Relaxed point defects in Nd2CaPd2 (C2/m)

Each is one defect in a periodic cell, named by the atoms that it adds and removes. Nearby atoms may have rearranged, and its site needn't be the most stable one. Unless it was free, the lattice is the bulk crystal's, which may come from another functional.

One interstitial H atom (Ca4HNd8Pd8), relaxed in r2SCAN with the lattice free:
21
Lattice="7.1674 -1.9249 0.0107 7.1638 5.7612 0.013 -9.9184 -1.9139 9.9174" pbc="T T T"
Nd 5.29 1.932 0.125
Nd 12.414 3.833 0.103
Pd 7.232 -0.017 1.47
Pd 7.23 3.856 1.478
Pd 2.935 1.945 2.038
Pd 10.065 3.819 2.075
Ca 4.829 -0.011 3.28
Ca 4.881 3.853 3.313
Nd 1.156 0.048 3.568
Nd 8.343 1.872 3.578
H 1.174 1.922 4.979
Nd 3.126 1.919 6.312
Nd -3.897 0.009 6.438
Ca -0.449 1.944 6.598
Ca -0.486 -1.929 6.65
Pd -5.695 -1.876 7.895
Pd 1.463 -0.035 7.901
Pd -2.848 1.977 8.434
Pd -2.864 -1.96 8.457
Nd -8.049 -1.914 9.827
Nd -0.9 0.003 9.823
